Relaxed crystal structures

RaSnO3 (Pm-3m), relaxed in HSE06:
{"group": "Pm-3m", "cell": {"a": 4.167}, "sites": [["Ra", "1a", 0, 0, 0], ["Sn", "1b", 0.5, 0.5, 0.5], ["O", "3c", 0, 0.5, 0.5]]}

BeThO3 (Pm-3m), relaxed in HSE06:
{"group": "Pm-3m", "cell": {"a": 3.624}, "sites": [["Th", "1a", 0, 0, 0], ["Be", "1b", 0.5, 0.5, 0.5], ["O", "3c", 0, 0.5, 0.5]]}
